Relaxed structures: I-42d CuBS2(101) on P42/nmc HfO2(100)

2 cells of CuBS2(101) on 3 of HfO2(100), with [010] along [001]; the film is strained by +3.9% and +3.6% in the plane and −2.7% along its normal. The learned potential PET-MAD placed the film on the substrate, for up to three pairs of terminations. DFT then relaxed up to 6 Å on each side of the interface, with the rest of the substrate held and the rest of the film rigid, and the same atoms of each slab alone.

The interface (20 B, 20 Cu, 33 Hf, 66 O and 40 S atoms), relaxed in r2SCAN+rVV10:
179
Lattice="0 5.1523 0 -10.6927 0 0 0 0 53.76" pbc="T T F"
O -8.911 0.911 6.757
O -5.347 0.911 6.757
O -1.782 0.911 6.757
O -8.912 3.343 6.822
O -5.348 3.343 6.822
O -1.783 3.343 6.822
Hf -7.129 2.046 7.097
Hf -3.565 2.046 7.097
Hf -0.001 2.046 7.097
Hf -8.91 4.676 8.362
Hf -5.346 4.676 8.362
Hf -1.782 4.676 8.362
O -10.692 0.693 8.609
O -7.127 0.693 8.609
O -3.563 0.693 8.609
O -7.129 3.313 8.656
O -3.565 3.313 8.656
O -0.001 3.313 8.656
O -8.912 4.135 10.422
O -5.348 4.135 10.422
O -1.784 4.135 10.422
O -8.91 1.568 10.578
O -5.346 1.568 10.578
O -1.782 1.568 10.578
Hf -10.691 2.522 10.588
Hf -7.126 2.522 10.588
Hf -3.562 2.522 10.588
Hf -8.911 0 12.261
Hf -5.346 0 12.261
Hf -1.782 0 12.261
O -7.128 1.038 12.261
O -3.564 1.038 12.261
O 0 1.038 12.261
O -7.128 3.615 12.261
O -3.564 3.615 12.261
O 0 3.615 12.261
O -8.911 1.538 14.044
O -5.346 1.538 14.044
O -1.782 1.538 14.044
Hf -7.128 2.576 14.044
Hf -3.564 2.576 14.044
Hf 0 2.576 14.044
O -8.911 4.114 14.044
O -5.346 4.114 14.044
O -1.782 4.114 14.044
Hf -8.911 0 15.826
Hf -5.346 0 15.826
Hf -1.782 0 15.826
O -7.128 1.038 15.826
O -3.564 1.038 15.826
O 0 1.038 15.826
O -7.128 3.615 15.826
O -3.564 3.615 15.826
O 0 3.615 15.826
O -8.911 1.538 17.608
O -5.346 1.538 17.608
O -1.782 1.538 17.608
Hf -7.128 2.576 17.608
Hf -3.564 2.576 17.608
Hf 0 2.576 17.608
O -8.911 4.114 17.608
O -5.346 4.114 17.608
O -1.782 4.114 17.608
Hf -8.911 0 19.39
Hf -5.346 0 19.39
Hf -1.782 0 19.39
O -7.128 1.038 19.39
O -3.564 1.038 19.39
O 0 1.038 19.39
O -7.128 3.615 19.39
O -3.564 3.615 19.39
O 0 3.615 19.39
O -1.8 1.54 21.097
O -8.903 1.596 21.074
Hf -3.584 2.531 21.09
Hf -0.002 2.499 21.071
Hf -7.12 2.579 21.133
O -5.351 1.562 21.162
O -1.799 4.108 21.195
O -8.818 4.157 21.212
O -5.402 4.162 21.216
O -0.042 0.872 22.932
O -10.624 3.468 22.886
O -3.655 3.5 22.919
O -7.196 0.798 23.019
O -3.517 0.914 23.036
O -7.062 3.427 23.119
Hf -1.792 4.901 23.091
Hf -8.922 4.762 23.213
Hf -5.328 4.934 23.229
Hf -0.018 2.24 24.488
Hf -7.336 2.081 24.641
Hf -3.546 2.367 24.567
O -1.74 3.551 24.559
O -5.386 1.329 24.719
O -9.044 0.976 24.786
O -8.996 3.463 24.819
O -1.765 1.122 24.94
O -4.969 3.87 24.986
Cu -5.903 3.66 26.628
Cu -1.349 1.105 26.856
S -2.38 4.341 27.221
S -7.447 2.155 27.267
Cu -3.694 0.761 28.15
Cu -9.167 3.36 28.082
S -0.405 2.275 28.437
S -5.69 4.914 28.513
B -7.114 1.11 28.82
B -1.898 3.628 28.848
S -8.841 0.067 29.219
S -3.536 2.577 29.367
B -10.484 0.978 29.821
B -5.16 3.572 29.887
S -1.262 4.855 30.23
S -6.63 2.312 30.269
Cu -8.452 3.606 30.821
Cu -3.072 0.958 30.887
S -10.021 2.008 31.427
S -4.676 4.592 31.47
Cu -6.279 0.951 32.039
Cu -0.933 3.527 32.039
S -2.738 2.282 32.721
S -8.084 4.859 32.721
B -9.582 0.993 33.057
B -4.236 3.569 33.057
S -0.539 0.017 33.579
S -5.885 2.593 33.579
B -2.192 0.994 34.098
B -7.539 3.57 34.098
S -9.035 2.283 34.43
S -3.689 4.859 34.43
Cu -5.493 0.946 35.119
Cu -0.146 3.523 35.119
S -1.795 2.011 35.698
S -7.142 4.588 35.698
Cu -8.776 0.951 36.277
Cu -3.43 3.527 36.277
S -5.235 2.282 36.959
S -10.581 4.859 36.959
B -1.387 0.993 37.295
B -6.733 3.569 37.295
S -3.036 0.017 37.818
S -8.382 2.593 37.818
B -4.689 0.994 38.337
B -10.036 3.57 38.337
S -0.84 2.283 38.668
S -6.186 4.859 38.668
Cu -7.99 0.946 39.357
Cu -2.643 3.523 39.357
S -4.292 2.011 39.936
S -9.639 4.588 39.936
Cu -0.58 0.951 40.516
Cu -5.927 3.527 40.516
S -7.732 2.282 41.198
S -2.385 4.859 41.198
B -3.884 0.993 41.534
B -9.23 3.569 41.534
S -5.533 0.017 42.056
S -0.186 2.593 42.056
B -7.182 1 42.565
B -1.835 3.577 42.565
S -3.307 2.284 42.907
S -8.653 4.861 42.907
Cu -10.421 0.964 43.653
Cu -5.075 3.541 43.653
S -6.756 2.025 44.144
S -1.409 4.601 44.144
Cu -2.963 1.022 44.781
Cu -8.31 3.598 44.781
S -10.093 2.357 45.436
S -4.747 4.933 45.436
B -6.425 1.069 45.768
B -1.079 3.645 45.768
B -9.714 0.725 46.183
B -4.368 3.301 46.183
S -7.961 0.053 46.421
S -2.615 2.629 46.421
S -5.716 2.31 47.017
S -0.369 4.886 47.017

The strained slab of I-42d CuBS2(101) alone (20 B, 20 Cu and 40 S atoms), relaxed in r2SCAN+rVV10:
80
Lattice="0 5.1523 0 -10.6927 0 0 0 0 33.6" pbc="T T F"
S -7.689 1.75 6.827
S -2.342 4.326 6.827
Cu -1.234 0.946 6.981
Cu -6.581 3.522 6.981
Cu -3.675 0.75 7.84
Cu -9.021 3.326 7.84
S -0.337 2.366 8.261
S -5.684 4.942 8.261
B -7.22 1.085 8.54
B -1.873 3.661 8.54
S -8.864 0.023 9.058
S -3.518 2.599 9.058
B -10.493 0.993 9.618
B -5.147 3.569 9.618
S -6.639 2.307 9.973
S -1.292 4.883 9.973
Cu -3.095 0.994 10.618
Cu -8.441 3.57 10.618
S -10.029 2.019 11.208
S -4.682 4.596 11.208
Cu -6.29 0.964 11.79
Cu -0.943 3.54 11.79
S -2.748 2.295 12.472
S -8.095 4.872 12.472
B -9.593 1.006 12.808
B -4.247 3.582 12.808
S -0.55 0.03 13.33
S -5.896 2.606 13.33
B -2.203 1.007 13.849
B -7.549 3.583 13.849
S -9.046 2.296 14.181
S -3.7 4.873 14.181
Cu -5.503 0.96 14.87
Cu -0.157 3.536 14.87
S -1.806 2.024 15.448
S -7.152 4.601 15.448
Cu -8.787 0.964 16.028
Cu -3.44 3.54 16.028
S -5.245 2.295 16.71
S -10.592 4.872 16.71
B -1.397 1.006 17.046
B -6.744 3.582 17.046
S -3.047 0.03 17.569
S -8.393 2.606 17.569
B -4.7 1.007 18.088
B -10.046 3.583 18.088
S -0.85 2.296 18.419
S -6.196 4.873 18.419
Cu -8 0.96 19.108
Cu -2.654 3.536 19.108
S -4.303 2.024 19.687
S -9.649 4.601 19.687
Cu -0.591 0.964 20.267
Cu -5.937 3.54 20.267
S -7.742 2.295 20.949
S -2.396 4.872 20.949
B -3.894 1.006 21.285
B -9.241 3.582 21.285
S -5.543 0.03 21.807
S -0.197 2.606 21.807
B -7.192 1.014 22.316
B -1.846 3.59 22.316
S -3.317 2.297 22.658
S -8.664 4.874 22.658
Cu -10.432 0.977 23.404
Cu -5.085 3.554 23.404
S -6.766 2.038 23.895
S -1.42 4.614 23.895
Cu -2.974 1.035 24.532
Cu -8.32 3.611 24.532
S -10.104 2.37 25.187
S -4.757 4.946 25.187
B -6.436 1.082 25.519
B -1.089 3.658 25.519
B -9.725 0.738 25.934
B -4.378 3.314 25.934
S -7.971 0.066 26.172
S -2.625 2.642 26.172
S -5.726 2.323 26.768
S -0.38 4.899 26.768

The interface (20 B, 20 Cu, 33 Hf, 66 O and 40 S atoms), relaxed in r2SCAN+rVV10:
179
Lattice="0 5.1523 0 -10.6927 0 0 0 0 53.76" pbc="T T F"
O -8.911 0.911 6.667
O -5.347 0.911 6.667
O -1.782 0.911 6.667
O -8.912 3.343 6.733
O -5.348 3.343 6.733
O -1.783 3.343 6.733
Hf -7.129 2.046 7.008
Hf -3.565 2.046 7.008
Hf -0.001 2.046 7.008
Hf -8.91 4.676 8.272
Hf -5.346 4.676 8.272
Hf -1.782 4.676 8.272
O -10.692 0.693 8.52
O -7.127 0.693 8.52
O -3.563 0.693 8.52
O -7.129 3.313 8.566
O -3.565 3.313 8.566
O -0.001 3.313 8.566
O -8.912 4.135 10.332
O -5.348 4.135 10.332
O -1.784 4.135 10.332
O -8.91 1.568 10.489
O -5.346 1.568 10.489
O -1.782 1.568 10.489
Hf -10.691 2.522 10.499
Hf -7.126 2.522 10.499
Hf -3.562 2.522 10.499
Hf -8.911 0 12.172
Hf -5.346 0 12.172
Hf -1.782 0 12.172
O -7.128 1.038 12.172
O -3.564 1.038 12.172
O 0 1.038 12.172
O -7.128 3.615 12.172
O -3.564 3.615 12.172
O 0 3.615 12.172
O -8.911 1.538 13.954
O -5.346 1.538 13.954
O -1.782 1.538 13.954
Hf -7.128 2.576 13.954
Hf -3.564 2.576 13.954
Hf 0 2.576 13.954
O -8.911 4.114 13.954
O -5.346 4.114 13.954
O -1.782 4.114 13.954
Hf -8.911 0 15.736
Hf -5.346 0 15.736
Hf -1.782 0 15.736
O -7.128 1.038 15.736
O -3.564 1.038 15.736
O 0 1.038 15.736
O -7.128 3.615 15.736
O -3.564 3.615 15.736
O 0 3.615 15.736
O -8.911 1.538 17.518
O -5.346 1.538 17.518
O -1.782 1.538 17.518
Hf -7.128 2.576 17.518
Hf -3.564 2.576 17.518
Hf 0 2.576 17.518
O -8.911 4.114 17.518
O -5.346 4.114 17.518
O -1.782 4.114 17.518
Hf -8.911 0 19.3
Hf -5.346 0 19.3
Hf -1.782 0 19.3
O -7.128 1.038 19.3
O -3.564 1.038 19.3
O 0 1.038 19.3
O -7.128 3.615 19.3
O -3.564 3.615 19.3
O 0 3.615 19.3
O -8.909 1.565 20.997
O -5.342 1.569 20.991
O -1.785 1.571 20.99
Hf -7.126 2.523 20.986
Hf -3.561 2.533 20.99
Hf -0.001 2.523 20.98
O -8.919 4.135 21.123
O -5.344 4.134 21.136
O -1.791 4.141 21.132
O -7.109 0.776 22.919
O -3.572 0.762 22.947
O -0.008 0.758 22.906
O -7.154 3.388 22.888
O -3.552 3.378 22.91
O -0.01 3.379 22.886
Hf -8.905 4.745 23.146
Hf -1.791 4.736 23.173
Hf -5.349 4.757 23.157
Hf -0.005 2.107 24.424
Hf -7.123 2.133 24.455
Hf -3.564 2.121 24.478
O -8.899 0.997 24.716
O -8.934 3.43 24.716
O -5.379 3.428 24.684
O -1.765 3.418 24.742
O -5.356 0.979 24.808
O -1.772 0.977 24.763
S -9.442 4.965 27.205
S -3.957 2.32 27.252
S -7.14 2.047 27.723
S -1.807 4.66 27.81
B -5.378 1.345 27.968
B -0.054 4.003 28.09
B -8.72 1.057 28.413
B -3.315 3.652 28.452
S -5.015 4.877 28.732
S -10.364 2.333 28.765
Cu -1.458 1.112 29.414
Cu -6.81 3.66 29.363
S -8.35 0.109 30.044
S -3.015 2.679 30.075
Cu -4.707 1.126 30.488
Cu -10.046 3.731 30.513
S -6.463 2.427 31.27
S -1.112 5.005 31.291
B -7.932 1.131 31.621
B -2.586 3.71 31.636
S -9.583 2.126 32.15
S -4.237 4.702 32.15
B -0.544 1.149 32.669
B -5.89 3.725 32.669
S -2.04 2.436 33
S -7.386 5.012 33
Cu -3.844 1.196 33.689
Cu -9.19 3.772 33.689
S -0.147 0.131 34.268
S -5.493 2.708 34.268
Cu -7.127 1.192 34.848
Cu -1.781 3.768 34.848
S -8.932 2.437 35.53
S -3.586 5.013 35.53
B -10.431 1.15 35.866
B -5.084 3.726 35.866
S -1.387 2.126 36.388
S -6.734 4.702 36.388
B -3.041 1.149 36.907
B -8.387 3.725 36.907
S -4.537 2.436 37.239
S -9.883 5.012 37.239
Cu -6.341 1.196 37.927
Cu -0.995 3.772 37.927
S -2.643 0.131 38.506
S -7.99 2.708 38.506
Cu -9.624 1.192 39.086
Cu -4.278 3.768 39.086
S -0.737 2.437 39.768
S -6.083 5.013 39.768
B -2.235 1.15 40.104
B -7.581 3.726 40.104
S -3.884 2.126 40.627
S -9.23 4.702 40.627
B -5.537 1.149 41.145
B -0.191 3.725 41.145
S -7.034 2.436 41.477
S -1.688 5.012 41.477
Cu -8.838 1.196 42.166
Cu -3.491 3.772 42.166
S -5.097 0.141 42.743
S -10.444 2.717 42.743
Cu -1.341 1.168 43.315
Cu -6.687 3.744 43.315
S -3.142 2.428 43.987
S -8.488 5.004 43.987
B -4.64 1.164 44.331
B -9.987 3.74 44.331
S -6.268 2.143 44.88
S -0.922 4.719 44.88
B -7.901 1.089 45.408
B -2.554 3.665 45.408
S -9.456 2.37 45.684
S -4.109 4.947 45.684
Cu -0.771 1.429 46.104
Cu -6.118 4.005 46.104
Cu -3.211 1.227 46.943
Cu -8.557 3.803 46.943
S -7.436 0.41 47.12
S -2.09 2.986 47.12

The strained slab of I-42d CuBS2(101) alone (20 B, 20 Cu and 40 S atoms), relaxed in r2SCAN+rVV10:
80
Lattice="0 5.1523 0 -10.6927 0 0 0 0 33.6" pbc="T T F"
S -4.085 2.451 6.823
S -9.431 5.027 6.822
S -7.17 2.12 7.436
S -1.824 4.696 7.436
B -5.409 1.454 7.675
B -0.063 4.03 7.675
B -8.711 1.106 8.073
B -3.365 3.683 8.074
S -10.376 2.392 8.413
S -5.03 4.968 8.413
Cu -1.469 1.156 9.049
Cu -6.816 3.732 9.05
S -8.381 0.143 9.701
S -3.035 2.719 9.701
Cu -4.715 1.192 10.174
Cu -10.061 3.768 10.174
S -6.482 2.467 10.931
S -1.135 5.043 10.931
B -7.954 1.169 11.275
B -2.607 3.746 11.275
S -9.603 2.161 11.8
S -4.256 4.737 11.8
B -0.563 1.184 12.319
B -5.91 3.76 12.319
S -2.06 2.471 12.65
S -7.406 5.047 12.65
Cu -3.864 1.232 13.339
Cu -9.21 3.808 13.339
S -0.166 0.167 13.918
S -5.513 2.743 13.918
Cu -7.147 1.227 14.498
Cu -1.801 3.804 14.498
S -8.952 2.472 15.18
S -3.606 5.048 15.18
B -10.45 1.185 15.516
B -5.104 3.761 15.516
S -1.407 2.161 16.038
S -6.753 4.737 16.038
B -3.06 1.184 16.557
B -8.407 3.76 16.557
S -4.557 2.471 16.889
S -9.903 5.047 16.889
Cu -6.361 1.232 17.577
Cu -1.014 3.808 17.577
S -2.663 0.167 18.156
S -8.01 2.743 18.156
Cu -9.644 1.227 18.736
Cu -4.298 3.804 18.736
S -0.756 2.472 19.418
S -6.103 5.048 19.418
B -2.255 1.185 19.754
B -7.601 3.761 19.754
S -3.904 2.161 20.277
S -9.25 4.737 20.277
B -5.557 1.184 20.796
B -0.211 3.76 20.796
S -7.054 2.471 21.127
S -1.707 5.047 21.127
Cu -8.857 1.232 21.816
Cu -3.511 3.808 21.816
S -5.117 0.176 22.393
S -10.463 2.753 22.393
Cu -1.361 1.203 22.965
Cu -6.707 3.779 22.965
S -3.161 2.463 23.637
S -8.508 5.039 23.637
B -4.66 1.199 23.981
B -10.007 3.775 23.981
S -6.288 2.178 24.53
S -0.941 4.754 24.53
B -7.92 1.124 25.058
B -2.574 3.7 25.058
S -9.475 2.406 25.333
S -4.129 4.982 25.333
Cu -0.791 1.464 25.754
Cu -6.138 4.04 25.754
Cu -3.23 1.262 26.593
Cu -8.577 3.839 26.593
S -7.456 0.445 26.77
S -2.109 3.021 26.77
